Relaxed structures from a DFT study of an N dangling bond (backed by two Si) near the interface of Si3N4 on Si(001)

They can include metastable forms and reference structures, such as a clean host or a free molecule. Learned potentials proposed many of the starting structures, and made any amorphous part.

A reaction's end (H18N72Si163), relaxed in r2SCAN:
253
Lattice="11.5491 0 0 0 11.5491 0 0.5542 0.4135 28.1478" pbc="T T T"
N 6.877 3.551 0.032
Si 6.539 8.96 0.009
N 6.554 10.646 0.109
N 11.432 5.027 0.161
N 4.045 3.936 0.464
N 4.159 0.231 0.561
Si 9.73 0.478 0.788
Si 10.019 4.512 0.902
Si 9.703 8.717 0.855
Si 2.475 3.453 1.124
Si 5.644 3.796 1.207
Si 2.549 11.525 1.219
Si 2.795 7.698 1.304
Si 5.644 11.418 1.402
Si 5.204 7.824 1.529
H 9.759 7.267 1.663
Si 9.952 2.358 2.238
Si 2.09 5.629 2.289
Si 5.862 5.795 2.511
Si 2.168 9.624 2.548
Si 9.637 10.244 2.532
Si 5.988 1.912 2.576
Si 2.261 1.8 2.694
Si 9.763 5.94 2.665
Si 5.704 9.669 2.911
Si 8.025 2.124 3.739
Si 0.197 2.109 3.792
Si 0.26 5.974 3.793
Si 0.12 9.851 3.771
Si 3.928 5.756 3.87
Si 7.777 5.979 3.882
Si 4.137 1.914 4.05
Si 7.804 9.821 3.955
Si 3.832 9.717 4.21
Si 0.166 0.192 5.205
Si 7.88 0.238 5.242
Si 0.203 4.032 5.17
Si 7.895 4.002 5.183
Si 0.166 7.898 5.158
Si 4.04 3.912 5.295
Si 3.943 7.68 5.308
Si 7.848 7.871 5.269
Si 3.999 0.103 5.489
Si 9.824 4.027 6.543
Si 9.805 0.152 6.607
Si 2.083 3.989 6.6
Si 5.986 3.991 6.598
Si 2.026 7.828 6.622
Si 5.913 7.823 6.61
Si 9.809 7.836 6.57
Si 2.014 0.175 6.698
Si 5.997 0.158 6.696
Si 9.807 2.12 7.935
Si 2.045 2.115 8.012
Si 5.959 2.109 8.007
Si 2.053 5.911 7.968
Si 5.959 5.913 7.969
Si 9.809 5.925 7.951
Si 2.066 9.745 7.987
Si 5.96 9.734 7.99
Si 9.803 9.748 7.964
Si 4.002 2.122 9.327
Si 7.902 2.128 9.329
Si 4.003 5.941 9.299
Si 7.88 5.932 9.321
Si 11.711 5.915 9.347
Si 7.878 9.721 9.349
Si 4.013 9.754 9.323
Si 11.684 2.128 9.363
Si 11.714 9.728 9.362
Si 4.013 0.158 10.62
Si 7.887 0.164 10.614
Si 11.713 0.156 10.639
Si 7.876 4.05 10.722
Si 3.994 4.054 10.692
Si 4.01 7.828 10.713
Si 7.868 7.803 10.748
Si 11.713 4.045 10.75
Si 11.724 7.801 10.756
Si 5.949 0.207 11.935
Si 2.098 0.188 11.973
Si 9.795 11.657 11.976
Si 2.108 4.069 12.106
Si 5.911 4.074 12.051
Si 9.793 4.061 12.097
Si 2.115 7.819 12.132
Si 5.915 7.816 12.11
Si 9.793 7.772 12.115
Si 9.804 2.048 13.27
Si 5.881 2.116 13.318
Si 2.071 9.842 13.343
Si 5.976 9.857 13.287
Si 2.144 2.092 13.36
Si 9.794 9.746 13.362
Si 2.139 5.921 13.61
Si 5.88 5.903 13.567
Si 9.801 5.909 13.599
Si 7.853 2.013 14.531
Si 11.726 2.017 14.596
Si 4.046 10.015 14.579
Si 7.863 9.73 14.685
Si 11.705 9.771 14.723
Si 4.026 2.189 14.795
Si 7.81 5.841 14.925
Si 11.761 5.921 14.992
Si 4.026 5.921 15.122
Si 7.852 11.715 15.926
Si 4.124 8.217 15.98
Si 11.641 11.722 16.024
Si 4.016 0.278 16.129
Si 7.872 3.738 16.075
Si 11.722 3.788 16.096
Si 7.772 7.861 16.153
Si 11.842 7.974 16.253
Si 4.001 3.805 16.574
H 9.615 9.787 17.124
Si 9.684 0.682 17.286
Si 9.802 3.155 17.28
Si 9.743 8.3 17.31
Si 2.362 8.683 17.399
Si 6.033 11.702 17.39
Si 1.994 11.79 17.399
Si 5.912 8.532 17.471
Si 6.179 3.222 17.641
Si 1.816 3.314 17.73
N 6.077 10.135 18.185
N 2.114 10.251 18.258
N 1.631 1.646 18.477
N 6.29 1.555 18.45
N 2.777 7.44 18.552
N 5.666 7.381 18.748
H 6.388 6.667 18.805
N 9.816 4.006 18.864
N 6.661 4.344 18.937
N 1.35 4.536 18.933
H 11.589 7.185 18.904
H 6.809 10.098 18.906
N 4.03 5.108 19.43
Si 4.188 6.84 19.411
N 11.135 9.9 19.44
Si 9.931 11.165 19.402
Si 1.36 7.339 19.543
Si 9.826 8.723 19.611
Si 8.238 4.077 19.663
Si 11.343 4.259 19.75
Si 1.248 10.156 19.791
Si 0.788 1.377 20.046
N 8.75 10.086 20.115
N 10.675 0.879 20.228
Si 6.432 1.695 20.209
Si 5.383 4.313 20.184
Si 2.484 4.901 20.261
H 10.055 1.661 20.411
N 1.637 8.74 20.55
N 7.84 2.628 20.605
N 0.516 2.937 20.649
N 5.12 2.715 20.689
N 1.757 6.339 20.818
N 1.599 11.546 20.8
H 4.016 10.261 20.858
N 9.303 7.77 20.98
H 6.13 8.661 21.044
N 8.404 5.059 21.076
N 4.168 7.182 21.184
N 10.963 5.081 21.257
N 6.007 0.572 21.495
Si 2.59 7.733 21.528
H 6.533 5.803 21.603
Si 8.355 9.225 21.591
N 5.794 5.113 21.662
Si 9.606 6.16 21.673
N 6.629 9.226 21.731
N 3.109 4.385 21.808
N 4.001 10.407 21.869
Si 11.264 3.503 22.037
Si 8.313 3.6 21.986
Si 4.9 1.809 22.145
Si 4.298 5.714 22.217
Si 2.669 11.489 22.215
Si 5.712 10.583 22.279
N 3.186 1.59 22.351
N 9.799 2.791 22.369
H 11.614 8.777 22.48
Si 2.521 3.122 22.832
H 11.027 11.609 22.767
N 11.323 7.983 23.038
N 2.422 8.091 23.11
N 0.837 3.059 23.207
N 8.977 9.554 23.218
N 9.299 6.43 23.407
N 8.007 3.822 23.699
N 8.235 0.963 23.84
N 5.459 2.05 23.8
Si 9.831 8.096 23.811
N 2.112 10.858 23.788
N 10.904 11.549 23.777
Si 9.125 2.432 23.896
N 4.229 5.958 23.921
Si 1.118 7.44 23.93
N 6.063 10.836 23.99
N 1.367 5.801 24.096
H 4.437 7.927 24.241
Si 9.244 11.103 24.153
Si 2.677 9.267 24.302
Si 6.602 0.897 24.428
N 3.098 3.542 24.369
Si 8.405 5.338 24.475
H 0.612 5.298 24.558
N 4.309 8.835 24.679
Si 0.813 11.575 24.74
Si 12.003 2.778 24.837
Si 2.831 5.213 24.763
N 7.054 6.311 24.882
Si 5.506 5.648 25.021
N 10.295 2.535 25.062
Si 4.484 2.81 25.056
N 1.415 8.462 25.314
Si 5.564 9.78 25.268
N 1.313 1.509 25.512
N 10.106 8.418 25.535
N 5.255 4.146 25.79
N 8.818 10.857 25.832
N 11.965 4.111 25.902
N 9.125 4.905 26.007
N 11.885 10.751 26.108
N 6.589 1.018 26.175
Si 10.329 3.751 26.244
Si 11.672 9.07 26.23
N 3.945 1.732 26.288
N 6.99 8.847 26.262
Si 8.812 9.243 26.306
Si 6.786 7.076 26.442
N 2.821 5.345 26.493
N 4.769 10.582 26.517
N 5.212 6.522 26.578
Si 2.328 1.751 26.916
Si 8.008 0.399 27.018
Si 5.048 0.642 26.986
H 4.04 10.048 26.972
Si 4.441 5.068 27.069
Si 1.384 4.634 27.214
H 10.227 3.231 27.604
Si 8.611 5.097 27.685
N 7.82 6.606 27.691
Si 12.022 11.135 27.778
N 9.036 1.321 27.908
N 2.089 3.189 27.912
H 2.984 8.312 28.021
N 8.841 9.045 28.025
N 11.623 9.319 27.995
N 2.057 11.902 27.964
H 7.769 2.997 28.118
H 8.422 7.329 28.065

A reaction's end (H18N72Si163), relaxed in HSE06:
253
Lattice="11.5491 0 0 0 11.5491 0 0.5542 0.4135 28.1478" pbc="T T T"
N 6.87 3.53 0.036
Si 6.557 8.941 0.029
N 11.413 5.005 0.109
N 6.548 10.628 0.118
H 0.096 5.978 0.261
N 4.046 3.94 0.468
N 4.155 0.219 0.571
Si 9.708 0.45 0.8
Si 9.926 4.547 0.98
Si 9.716 8.47 0.961
Si 2.491 3.46 1.144
Si 5.646 3.799 1.215
Si 2.549 11.518 1.235
Si 2.822 7.722 1.347
Si 5.642 11.406 1.408
Si 5.215 7.83 1.554
Si 9.963 2.362 2.218
Si 2.13 5.657 2.348
Si 9.774 6.387 2.37
Si 5.89 5.805 2.512
Si 9.634 10.201 2.483
Si 5.99 1.912 2.575
Si 2.171 9.64 2.583
Si 2.27 1.804 2.704
Si 5.718 9.676 2.932
Si 8.034 2.157 3.725
Si 0.187 6.052 3.7
Si 0.2 2.146 3.787
Si 7.879 6.049 3.772
Si 0.102 9.881 3.769
Si 3.97 5.77 3.889
Si 7.827 9.847 3.954
Si 4.147 1.928 4.057
Si 3.844 9.736 4.226
Si 0.181 4.107 5.11
Si 7.93 4.076 5.116
Si 0.169 7.923 5.141
Si 0.165 0.222 5.195
Si 7.895 0.268 5.228
Si 7.855 7.885 5.242
Si 4.048 3.926 5.303
Si 3.951 7.698 5.318
Si 4.006 0.123 5.499
Si 9.827 4.057 6.518
Si 9.81 0.178 6.603
Si 2.062 4.03 6.563
Si 6.021 4.03 6.561
Si 2.023 7.846 6.613
Si 5.931 7.837 6.599
Si 9.811 7.858 6.554
Si 2.012 0.202 6.69
Si 6.015 0.185 6.688
Si 9.811 2.15 7.918
Si 9.812 5.948 7.937
Si 5.978 2.147 7.982
Si 2.037 2.154 7.988
Si 2.053 5.931 7.96
Si 5.968 5.931 7.96
Si 2.067 9.766 7.975
Si 5.972 9.754 7.976
Si 9.806 9.767 7.953
Si 4.007 2.155 9.295
Si 7.909 2.15 9.319
Si 7.887 5.948 9.314
Si 11.71 5.932 9.338
Si 4.008 5.956 9.286
Si 7.884 9.738 9.342
Si 4.019 9.773 9.306
Si 11.685 2.151 9.351
Si 11.716 9.744 9.353
Si 4.016 0.185 10.595
Si 7.89 0.183 10.603
Si 11.714 0.175 10.626
Si 3.998 4.071 10.681
Si 7.88 4.066 10.717
Si 11.714 4.061 10.744
Si 4.014 7.845 10.7
Si 7.871 7.818 10.742
Si 11.726 7.817 10.748
Si 5.949 0.222 11.922
Si 2.103 0.204 11.956
Si 5.914 4.085 12.044
Si 9.797 11.672 11.968
Si 2.111 4.08 12.097
Si 9.796 4.073 12.093
Si 2.119 7.83 12.122
Si 5.917 7.827 12.102
Si 9.795 7.783 12.11
Si 5.882 2.125 13.313
Si 9.806 2.059 13.267
Si 2.072 9.856 13.329
Si 5.976 9.87 13.278
Si 2.145 2.102 13.352
Si 9.794 9.759 13.356
Si 2.14 5.93 13.602
Si 5.881 5.911 13.562
Si 9.801 5.918 13.597
Si 7.854 2.021 14.529
Si 11.727 2.024 14.593
Si 4.045 10.02 14.571
Si 7.861 9.739 14.681
Si 11.707 9.779 14.713
Si 4.025 2.19 14.79
Si 7.811 5.846 14.924
Si 11.762 5.925 14.988
Si 4.025 5.92 15.115
Si 7.851 11.723 15.925
Si 4.118 8.218 15.972
Si 11.644 11.726 16.018
Si 4.015 0.278 16.127
Si 7.867 3.738 16.08
Si 11.72 3.79 16.098
Si 7.773 7.869 16.15
Si 11.84 7.981 16.246
Si 3.997 3.8 16.572
H 9.62 9.808 17.127
Si 9.688 0.678 17.281
Si 9.8 3.149 17.284
Si 9.745 8.317 17.306
Si 2.357 8.682 17.396
Si 6.031 11.702 17.389
Si 1.993 11.787 17.398
Si 5.904 8.531 17.463
Si 6.173 3.211 17.648
Si 1.811 3.306 17.733
N 6.083 10.132 18.172
N 2.112 10.247 18.255
N 1.632 1.64 18.477
N 6.281 1.55 18.459
N 2.77 7.434 18.546
N 5.647 7.378 18.736
H 6.374 6.673 18.804
N 9.811 3.991 18.871
N 6.654 4.331 18.944
N 1.342 4.521 18.941
H 11.587 7.192 18.888
H 6.817 10.094 18.887
N 4.022 5.098 19.433
Si 4.176 6.832 19.408
N 11.142 9.884 19.434
Si 9.942 11.149 19.394
Si 1.358 7.334 19.536
Si 9.833 8.713 19.616
Si 8.232 4.064 19.669
Si 11.337 4.241 19.757
Si 1.254 10.149 19.788
Si 0.794 1.364 20.043
N 8.767 10.074 20.121
N 10.685 0.865 20.214
Si 6.421 1.695 20.217
Si 5.375 4.302 20.188
Si 2.476 4.895 20.261
H 10.066 1.643 20.411
N 1.64 8.731 20.547
N 7.831 2.624 20.614
N 5.112 2.707 20.704
N 0.513 2.921 20.655
N 1.746 6.332 20.814
N 1.606 11.535 20.802
H 4.01 10.248 20.883
N 9.309 7.762 20.988
H 6.143 8.674 21.042
N 8.402 5.049 21.082
N 4.156 7.168 21.181
N 10.956 5.059 21.266
N 6.002 0.57 21.507
Si 2.58 7.72 21.528
H 6.529 5.787 21.6
Si 8.365 9.219 21.598
N 5.786 5.105 21.66
Si 9.604 6.149 21.683
N 6.639 9.234 21.731
N 3.098 4.376 21.808
N 4.002 10.405 21.89
Si 11.256 3.482 22.04
Si 8.314 3.59 21.99
Si 4.894 1.796 22.158
Si 4.289 5.701 22.207
Si 2.663 11.477 22.227
Si 5.714 10.581 22.292
N 3.18 1.578 22.36
N 9.793 2.767 22.373
H 11.603 8.737 22.476
Si 2.512 3.109 22.831
H 11.025 11.575 22.807
N 11.314 7.954 23.049
N 2.415 8.078 23.114
N 0.83 3.047 23.213
N 8.98 9.541 23.228
N 9.287 6.419 23.415
N 8.011 3.806 23.7
N 5.447 2.027 23.817
Si 9.824 8.083 23.824
N 2.097 10.844 23.799
N 10.894 11.531 23.815
N 8.231 0.944 23.866
Si 9.118 2.411 23.899
N 4.226 5.941 23.913
Si 1.113 7.426 23.938
N 6.065 10.819 24.003
N 1.371 5.787 24.105
H 4.429 7.926 24.248
Si 9.234 11.079 24.182
Si 2.668 9.255 24.309
Si 6.595 0.877 24.446
N 3.087 3.521 24.373
H 0.614 5.273 24.543
Si 8.399 5.322 24.477
Si 2.839 5.195 24.749
N 4.3 8.831 24.69
Si 11.999 2.748 24.838
Si 0.804 11.545 24.771
N 7.047 6.286 24.891
Si 5.496 5.633 25.018
N 10.292 2.522 25.063
Si 4.47 2.785 25.068
N 1.405 8.443 25.319
Si 5.564 9.768 25.285
N 1.302 1.486 25.532
N 10.101 8.401 25.547
N 5.235 4.133 25.789
N 11.956 4.083 25.906
N 8.807 10.831 25.855
N 9.122 4.886 26.011
N 11.893 10.72 26.144
N 6.58 1.002 26.189
Si 10.315 3.724 26.249
N 3.931 1.719 26.312
N 6.986 8.831 26.281
Si 11.662 9.045 26.253
Si 6.773 7.065 26.443
Si 8.821 9.22 26.351
N 2.821 5.33 26.49
N 4.761 10.569 26.525
N 5.197 6.51 26.564
Si 2.315 1.711 26.94
Si 5.044 0.624 27.001
H 4.04 10.032 26.984
Si 8.002 11.929 27.033
Si 4.446 5.054 27.07
Si 1.427 4.564 27.165
H 10.254 3.242 27.63
Si 8.588 5.081 27.679
N 7.791 6.579 27.693
Si 11.996 11.076 27.822
N 9.031 1.315 27.906
N 2.074 3.175 27.939
N 11.598 9.255 28.018
N 2.035 11.882 27.997
H 7.762 2.977 28.129
H 8.386 7.311 28.069
H 2.995 8.319 28.066
N 8.84 8.994 28.059

A reaction's end (H18N72Si163), relaxed in HSE06:
253
Lattice="11.5491 0 0 0 11.5491 0 0.5542 0.4135 28.1478" pbc="T T T"
N 6.884 3.55 0.042
Si 6.53 8.954 -0.003
N 6.542 10.638 0.106
N 11.44 5.005 0.176
N 4.052 3.942 0.467
N 4.154 0.229 0.561
Si 9.722 0.473 0.792
Si 9.696 8.722 0.846
Si 10.021 4.502 0.903
Si 2.485 3.454 1.123
Si 5.647 3.797 1.208
Si 2.546 11.526 1.218
Si 2.8 7.696 1.326
Si 5.637 11.412 1.4
Si 5.205 7.821 1.54
H 9.762 7.265 1.656
Si 9.948 2.353 2.237
Si 2.094 5.623 2.292
Si 5.865 5.792 2.515
Si 9.638 10.243 2.534
Si 5.985 1.908 2.574
Si 2.174 9.628 2.556
Si 2.264 1.801 2.694
Si 9.767 5.941 2.66
Si 5.704 9.669 2.914
Si 8.024 2.119 3.739
Si 0.196 2.107 3.79
Si 0.264 5.972 3.794
Si 0.123 9.85 3.772
Si 3.93 5.754 3.871
Si 7.781 5.978 3.884
Si 7.805 9.821 3.957
Si 4.138 1.913 4.053
Si 3.835 9.72 4.217
Si 0.167 0.192 5.205
Si 7.881 0.238 5.244
Si 0.203 4.029 5.17
Si 7.897 3.999 5.183
Si 0.169 7.897 5.158
Si 4.041 3.911 5.298
Si 3.945 7.678 5.307
Si 7.849 7.871 5.27
Si 4.001 0.105 5.494
Si 9.824 4.025 6.544
Si 9.806 0.151 6.609
Si 2.083 3.988 6.6
Si 5.988 3.99 6.599
Si 2.029 7.827 6.622
Si 5.915 7.822 6.61
Si 9.811 7.834 6.57
Si 2.014 0.176 6.699
Si 6 0.158 6.699
Si 9.808 2.118 7.936
Si 2.045 2.116 8.014
Si 5.961 2.109 8.009
Si 2.054 5.91 7.968
Si 5.96 5.912 7.969
Si 9.809 5.923 7.951
Si 2.067 9.744 7.987
Si 5.962 9.732 7.99
Si 9.804 9.746 7.965
Si 4.003 2.122 9.328
Si 7.903 2.128 9.331
Si 4.005 5.94 9.298
Si 7.881 5.931 9.321
Si 11.711 5.915 9.347
Si 7.879 9.719 9.35
Si 4.014 9.753 9.323
Si 11.684 2.128 9.365
Si 11.715 9.726 9.363
Si 4.014 0.158 10.62
Si 7.888 0.163 10.614
Si 11.714 0.155 10.639
Si 7.877 4.05 10.723
Si 3.996 4.054 10.692
Si 4.012 7.827 10.713
Si 7.868 7.801 10.75
Si 11.714 4.044 10.751
Si 11.725 7.8 10.757
Si 5.95 0.206 11.936
Si 2.099 0.188 11.972
Si 9.795 11.657 11.976
Si 2.109 4.068 12.105
Si 5.913 4.074 12.052
Si 9.794 4.062 12.098
Si 2.116 7.817 12.133
Si 5.916 7.815 12.112
Si 9.793 7.771 12.116
Si 9.805 2.049 13.27
Si 5.882 2.115 13.318
Si 2.07 9.842 13.341
Si 5.979 9.857 13.289
Si 2.145 2.091 13.359
Si 9.793 9.747 13.363
Si 2.139 5.919 13.61
Si 5.881 5.901 13.569
Si 9.801 5.909 13.601
Si 7.854 2.015 14.531
Si 11.726 2.019 14.595
Si 4.046 10.015 14.577
Si 7.863 9.731 14.689
Si 11.705 9.772 14.72
Si 4.026 2.186 14.794
Si 7.812 5.84 14.929
Si 11.761 5.921 14.992
Si 4.026 5.915 15.121
Si 7.854 11.719 15.927
Si 4.122 8.214 15.975
Si 11.644 11.723 16.02
Si 4.017 0.276 16.129
Si 7.869 3.735 16.08
Si 11.721 3.787 16.097
Si 7.776 7.864 16.156
Si 11.842 7.976 16.251
Si 3.999 3.8 16.574
H 9.623 9.807 17.117
Si 9.69 0.682 17.281
Si 9.801 3.151 17.283
Si 9.748 8.318 17.307
Si 2.36 8.685 17.396
Si 6.034 11.704 17.39
Si 1.994 11.791 17.396
Si 5.907 8.532 17.466
Si 6.176 3.215 17.647
Si 1.814 3.311 17.731
N 6.083 10.134 18.173
N 2.114 10.251 18.251
N 1.632 1.646 18.471
N 6.286 1.555 18.455
N 2.774 7.44 18.545
N 5.653 7.382 18.74
H 6.378 6.674 18.806
N 9.813 3.999 18.865
N 6.657 4.338 18.938
N 1.347 4.53 18.934
H 11.59 7.198 18.885
H 6.814 10.096 18.891
N 4.026 5.106 19.426
Si 4.179 6.838 19.409
N 11.144 9.895 19.431
Si 9.944 11.16 19.393
Si 1.36 7.341 19.533
Si 9.835 8.723 19.612
Si 8.236 4.074 19.665
Si 11.34 4.252 19.75
Si 1.256 10.157 19.785
Si 0.795 1.375 20.039
N 8.767 10.084 20.113
N 10.686 0.875 20.215
Si 6.428 1.706 20.213
Si 5.378 4.313 20.185
Si 2.481 4.903 20.257
H 10.068 1.651 20.421
N 1.641 8.738 20.542
N 7.836 2.635 20.61
N 0.515 2.933 20.648
N 5.117 2.718 20.695
N 1.75 6.339 20.81
N 1.61 11.546 20.792
H 4.015 10.255 20.872
N 9.309 7.774 20.982
H 6.139 8.672 21.05
N 8.404 5.062 21.075
N 4.16 7.178 21.18
N 10.959 5.074 21.256
N 6.007 0.582 21.5
Si 2.583 7.728 21.523
H 6.535 5.795 21.6
Si 8.365 9.231 21.59
N 5.789 5.116 21.657
Si 9.606 6.161 21.676
N 6.64 9.245 21.725
N 3.106 4.388 21.803
N 4.007 10.418 21.878
Si 11.263 3.5 22.035
Si 8.319 3.604 21.986
Si 4.899 1.81 22.151
Si 4.293 5.711 22.211
Si 2.67 11.495 22.213
Si 5.717 10.594 22.282
N 3.186 1.594 22.351
N 9.799 2.785 22.365
H 11.615 8.75 22.467
Si 2.519 3.126 22.829
H 11.019 11.619 22.776
N 11.322 7.967 23.038
N 2.417 8.092 23.105
N 0.838 3.067 23.206
N 8.985 9.559 23.215
N 9.289 6.436 23.407
N 8.019 3.825 23.696
N 5.457 2.047 23.805
Si 9.83 8.098 23.806
N 2.102 10.865 23.78
N 10.897 11.561 23.785
N 8.237 0.967 23.852
Si 9.13 2.433 23.896
N 4.229 5.955 23.916
Si 1.118 7.439 23.933
N 6.069 10.836 23.993
N 1.375 5.803 24.111
H 4.422 7.937 24.246
Si 9.242 11.104 24.16
Si 2.667 9.277 24.291
Si 6.602 0.896 24.434
N 3.096 3.538 24.368
Si 8.407 5.338 24.476
H 0.625 5.301 24.58
N 4.298 8.848 24.676
Si 0.809 11.582 24.739
Si 12.011 2.786 24.837
Si 2.838 5.209 24.767
N 7.052 6.3 24.889
Si 5.501 5.645 25.02
N 10.303 2.55 25.057
Si 4.48 2.804 25.058
N 1.407 8.475 25.304
Si 5.562 9.782 25.268
N 1.313 1.513 25.513
N 10.102 8.427 25.529
N 5.245 4.144 25.788
N 8.807 10.855 25.834
N 11.97 4.113 25.907
N 9.13 4.91 26.009
N 11.884 10.76 26.107
N 6.585 1.014 26.179
Si 10.334 3.757 26.247
Si 11.663 9.082 26.22
N 3.945 1.723 26.288
N 6.986 8.841 26.263
Si 8.807 9.242 26.304
Si 6.784 7.068 26.442
N 2.823 5.341 26.497
N 4.774 10.574 26.524
N 5.21 6.517 26.573
Si 2.331 1.748 26.917
Si 5.049 0.634 26.988
H 4.035 10.045 26.963
Si 8.001 11.942 27.023
Si 4.44 5.063 27.069
Si 1.39 4.626 27.22
H 10.22 3.223 27.605
Si 8.612 5.098 27.686
N 7.814 6.604 27.695
Si 12.015 11.139 27.776
N 9.027 1.31 27.917
N 2.104 3.187 27.913
H 2.99 8.31 28.045
N 8.833 9.04 28.021
N 11.61 9.329 27.985
N 2.049 11.905 27.969
H 7.778 2.998 28.13
H 8.416 7.331 28.061
